Relaxed structures: Fm-3m BaF2(111) on R-3 ScCl3(0001)

7 cells of BaF2(111) on 3 of ScCl3(0001), with [12-3] along [10-10]; the film is strained by −4.5% and −4.5% in the plane and +4.3% along its normal. The learned potential PET-MAD placed the film on the substrate, for up to three pairs of terminations. DFT then relaxed up to 6 Å on each side of the interface, with the rest of the substrate held and the rest of the film rigid, and the same atoms of each slab alone.

The interface (42 Ba, 72 Cl, 84 F and 24 Sc atoms), relaxed in r2SCAN+rVV10:
222
Lattice="0 10.9953 0 -9.5222 -5.4976 0 0 0 57.6" pbc="T T F"
Cl -8.39 -3.798 6.957
Cl -5.442 -1.831 6.957
Cl -8.389 0.133 6.957
Cl -2.041 0.133 6.957
Cl -5.216 1.699 6.957
Cl -8.616 3.667 6.957
Cl -2.268 3.666 6.957
Cl -5.215 5.631 6.957
Cl -2.042 7.197 6.957
Sc -6.352 -3.663 8.375
Sc -6.351 0.001 8.374
Sc -0.003 0.001 8.374
Sc -3.178 1.834 8.375
Sc -3.177 5.499 8.374
Sc -0.004 7.332 8.375
Cl -7.266 -1.836 9.786
Cl -4.305 0.128 9.785
Cl -7.483 1.708 9.788
Cl -1.135 1.708 9.788
Cl -4.091 3.662 9.786
Cl -7.479 5.625 9.785
Cl -1.131 5.625 9.785
Cl -4.309 7.205 9.788
Cl -0.917 9.159 9.786
Cl -8.602 -3.663 12.856
Cl -5.22 -1.714 12.856
Cl -8.397 -0.12 12.856
Cl -2.049 -0.12 12.856
Cl -5.428 1.835 12.856
Cl -8.394 3.783 12.856
Cl -2.046 3.783 12.856
Cl -5.223 5.378 12.856
Cl -2.254 7.332 12.856
Sc -3.174 -1.832 14.271
Sc -6.348 0 14.27
Sc 0 0 14.27
Sc -6.348 3.665 14.271
Sc 0 3.665 14.271
Sc -3.174 5.498 14.27
Cl -7.473 -1.712 15.684
Cl -4.303 -0.118 15.684
Cl -7.269 1.831 15.684
Cl -0.92 1.831 15.684
Cl -4.299 3.785 15.684
Cl -7.477 5.379 15.684
Cl -1.129 5.379 15.684
Cl -4.094 7.328 15.684
Cl -1.125 9.283 15.684
Cl -8.394 -3.547 18.726
Cl -5.223 -1.953 18.726
Cl -8.602 0.002 18.726
Cl -2.254 0.002 18.726
Cl -5.22 1.951 18.726
Cl -8.397 3.545 18.726
Cl -2.049 3.545 18.726
Cl -5.428 5.5 18.726
Cl -2.046 7.448 18.726
Sc -6.348 -3.665 20.14
Sc -3.174 -1.832 20.139
Sc -3.174 1.833 20.14
Sc -6.348 3.665 20.139
Sc 0 3.665 20.139
Sc 0 7.33 20.14
Cl -7.477 -1.951 21.553
Cl -4.094 -0.002 21.553
Cl -7.473 1.953 21.553
Cl -1.125 1.953 21.553
Cl -4.303 3.547 21.553
Cl -7.269 5.496 21.553
Cl -0.92 5.496 21.553
Cl -4.299 7.45 21.553
Cl -1.129 9.044 21.553
Cl -8.351 -3.771 24.548
Cl -2.08 0.152 24.537
Cl -8.61 3.629 24.546
Cl -2.282 3.701 24.624
Cl -5.188 5.627 24.642
Cl -2.056 7.182 24.635
Cl -5.413 -1.816 24.668
Cl -8.383 0.103 24.664
Cl -5.248 1.718 24.654
Sc -0.006 0.004 25.894
Sc -3.165 1.843 26.01
Sc -6.352 7.318 26.033
Sc -0.005 7.345 26.024
Sc -6.345 0.003 26.086
Sc -3.17 5.503 26.095
Cl -1.065 1.735 27.316
Cl -7.512 5.558 27.341
Cl -0.975 9.217 27.326
Cl -7.246 -1.858 27.485
Cl -4.279 0.158 27.474
Cl -7.502 1.724 27.48
Cl -4.035 3.645 27.502
Cl -1.12 5.674 27.497
Cl -4.349 7.173 27.515
F -4.379 -1.528 30.18
F -8.462 -0.723 30.183
F -1.668 1.615 30.24
F -5.73 2.401 30.174
F -3.018 5.546 30.161
F -7.09 6.355 30.221
F -0.275 8.682 30.221
Ba -6.642 -2.295 31.131
Ba -3.93 0.831 31.133
Ba -7.994 1.619 31.133
Ba -1.203 3.984 31.119
Ba -5.278 4.761 31.111
Ba -9.359 5.548 31.144
Ba -2.563 7.901 31.111
F -8.912 -3.082 32.148
F -2.109 -0.744 32.146
F -3.471 3.196 32.144
F -7.538 3.979 32.149
F -0.751 6.334 32.144
F -4.823 7.117 32.141
F -6.188 0.051 32.161
F -6.641 -2.305 33.82
F -3.92 0.836 33.82
F -8.001 1.623 33.821
F -1.201 3.98 33.812
F -5.279 4.764 33.81
F -9.361 5.549 33.817
F -2.561 7.904 33.81
Ba -8.909 -3.088 34.832
Ba -2.107 -0.736 34.831
Ba -6.187 0.051 34.838
Ba -3.466 3.194 34.828
Ba -7.545 3.979 34.832
Ba -0.748 6.335 34.829
Ba -4.826 7.118 34.827
F -4.373 -1.519 35.839
F -8.454 -0.734 35.839
F -1.653 1.622 35.839
F -5.734 2.408 35.839
F -3.013 5.549 35.839
F -7.094 6.334 35.839
F -0.293 8.691 35.839
F -8.908 -3.09 37.551
F -2.106 -0.734 37.551
F -6.187 0.052 37.551
F -3.466 3.193 37.551
F -7.547 3.978 37.551
F -0.746 6.335 37.551
F -4.827 7.12 37.551
Ba -4.373 -1.52 38.548
Ba -8.454 -0.734 38.548
Ba -1.653 1.622 38.548
Ba -5.734 2.407 38.548
Ba -3.013 5.549 38.548
Ba -7.094 6.334 38.548
Ba -0.292 8.69 38.548
F -6.641 -2.305 39.544
F -3.92 0.837 39.544
F -8.001 1.622 39.544
F -1.2 3.978 39.544
F -5.28 4.764 39.544
F -9.361 5.549 39.544
F -2.56 7.905 39.544
F -4.373 -1.519 41.257
F -8.454 -0.734 41.257
F -1.653 1.622 41.257
F -5.734 2.408 41.257
F -3.013 5.549 41.257
F -7.094 6.335 41.257
F -0.292 8.691 41.257
Ba -6.641 -2.305 42.253
Ba -3.92 0.837 42.253
Ba -8.001 1.622 42.253
Ba -1.199 3.978 42.253
Ba -5.28 4.763 42.253
Ba -9.361 5.549 42.253
Ba -2.56 7.905 42.253
F -8.908 -3.09 43.25
F -2.106 -0.734 43.25
F -6.187 0.051 43.25
F -3.467 3.193 43.25
F -7.548 3.978 43.25
F -0.746 6.334 43.25
F -4.827 7.12 43.25
F -6.64 -2.305 44.962
F -3.92 0.837 44.962
F -8.001 1.622 44.962
F -1.199 3.978 44.962
F -5.28 4.764 44.962
F -9.361 5.549 44.962
F -2.559 7.905 44.962
Ba -8.913 -3.091 45.967
Ba -2.112 -0.735 45.967
Ba -6.193 0.05 45.967
Ba -3.472 3.192 45.967
Ba -7.553 3.977 45.967
Ba -0.751 6.333 45.967
Ba -4.832 7.119 45.967
F -4.373 -1.518 46.976
F -8.454 -0.733 46.976
F -1.652 1.623 46.976
F -5.733 2.409 46.976
F -3.013 5.55 46.976
F -7.094 6.335 46.976
F -0.292 8.692 46.976
F -8.909 -3.094 48.657
F -2.107 -0.738 48.657
F -6.188 0.048 48.657
F -3.468 3.189 48.657
F -7.549 3.974 48.657
F -0.747 6.33 48.657
F -4.828 7.116 48.657
Ba -4.376 -1.526 49.673
Ba -8.457 -0.741 49.673
Ba -1.655 1.616 49.673
Ba -5.736 2.401 49.673
Ba -3.015 5.542 49.673
Ba -7.096 6.328 49.673
Ba -0.295 8.684 49.673
F -6.641 -2.307 50.636
F -3.921 0.834 50.636
F -8.002 1.619 50.636
F -1.2 3.976 50.636
F -5.281 4.761 50.636
F -9.362 5.546 50.636
F -2.56 7.902 50.636

The strained slab of Fm-3m BaF2(111) alone (42 Ba and 84 F atoms), relaxed in r2SCAN+rVV10:
126
Lattice="0 10.9953 0 -9.5222 -5.4976 0 0 0 33.6" pbc="T T F"
F -4.371 -1.518 6.564
F -8.452 -0.733 6.564
F -1.651 1.623 6.564
F -5.731 2.409 6.564
F -3.011 5.55 6.564
F -7.092 6.335 6.564
F -0.29 8.691 6.564
Ba -6.639 -2.304 7.527
Ba -3.919 0.837 7.527
Ba -8 1.622 7.527
Ba -1.198 3.979 7.527
Ba -5.279 4.764 7.527
Ba -9.36 5.549 7.527
Ba -2.558 7.905 7.527
F -8.905 -3.09 8.541
F -2.104 -0.734 8.541
F -6.185 0.052 8.541
F -3.464 3.193 8.541
F -7.545 3.979 8.541
F -0.744 6.335 8.541
F -4.824 7.12 8.541
F -6.638 -2.302 10.226
F -3.917 0.839 10.226
F -7.998 1.625 10.226
F -1.197 3.981 10.226
F -5.278 4.766 10.226
F -9.359 5.551 10.226
F -2.557 7.907 10.226
Ba -8.906 -3.089 11.235
Ba -2.105 -0.732 11.235
Ba -6.186 0.053 11.235
Ba -3.465 3.194 11.235
Ba -7.546 3.98 11.235
Ba -0.744 6.336 11.235
Ba -4.825 7.121 11.235
F -4.37 -1.517 12.239
F -8.451 -0.732 12.239
F -1.65 1.624 12.239
F -5.731 2.41 12.239
F -3.01 5.551 12.239
F -7.091 6.337 12.239
F -0.29 8.693 12.239
F -8.905 -3.088 13.952
F -2.103 -0.732 13.952
F -6.184 0.054 13.952
F -3.463 3.195 13.952
F -7.544 3.981 13.952
F -0.743 6.337 13.952
F -4.824 7.122 13.952
Ba -4.37 -1.517 14.948
Ba -8.451 -0.732 14.948
Ba -1.65 1.624 14.948
Ba -5.731 2.409 14.948
Ba -3.01 5.551 14.948
Ba -7.091 6.336 14.948
Ba -0.289 8.693 14.948
F -6.638 -2.303 15.945
F -3.917 0.839 15.945
F -7.998 1.624 15.945
F -1.196 3.98 15.945
F -5.277 4.766 15.945
F -9.358 5.551 15.945
F -2.557 7.907 15.945
F -4.37 -1.517 17.657
F -8.451 -0.732 17.657
F -1.65 1.624 17.657
F -5.731 2.41 17.657
F -3.01 5.551 17.657
F -7.091 6.337 17.657
F -0.289 8.693 17.657
Ba -6.638 -2.303 18.654
Ba -3.917 0.839 18.654
Ba -7.998 1.624 18.654
Ba -1.196 3.98 18.654
Ba -5.277 4.766 18.654
Ba -9.358 5.551 18.654
Ba -2.557 7.907 18.654
F -8.905 -3.088 19.65
F -2.103 -0.732 19.65
F -6.184 0.054 19.65
F -3.464 3.195 19.65
F -7.545 3.98 19.65
F -0.743 6.337 19.65
F -4.824 7.122 19.65
F -6.637 -2.303 21.363
F -3.917 0.839 21.363
F -7.998 1.624 21.363
F -1.196 3.98 21.363
F -5.277 4.766 21.363
F -9.358 5.551 21.363
F -2.557 7.907 21.363
Ba -8.91 -3.089 22.367
Ba -2.109 -0.733 22.367
Ba -6.19 0.053 22.367
Ba -3.469 3.194 22.367
Ba -7.55 3.979 22.367
Ba -0.748 6.336 22.367
Ba -4.829 7.121 22.367
F -4.37 -1.516 23.377
F -8.451 -0.731 23.377
F -1.649 1.625 23.377
F -5.73 2.411 23.377
F -3.01 5.552 23.377
F -7.091 6.338 23.377
F -0.289 8.694 23.377
F -8.906 -3.092 25.058
F -2.104 -0.736 25.058
F -6.185 0.05 25.058
F -3.465 3.191 25.058
F -7.546 3.977 25.058
F -0.744 6.333 25.058
F -4.825 7.118 25.058
Ba -4.373 -1.524 26.073
Ba -8.454 -0.738 26.073
Ba -1.652 1.618 26.073
Ba -5.733 2.403 26.073
Ba -3.013 5.544 26.073
Ba -7.093 6.33 26.073
Ba -0.292 8.686 26.073
F -6.638 -2.305 27.036
F -3.918 0.836 27.036
F -7.999 1.622 27.036
F -1.197 3.978 27.036
F -5.278 4.763 27.036
F -9.359 5.548 27.036
F -2.557 7.904 27.036
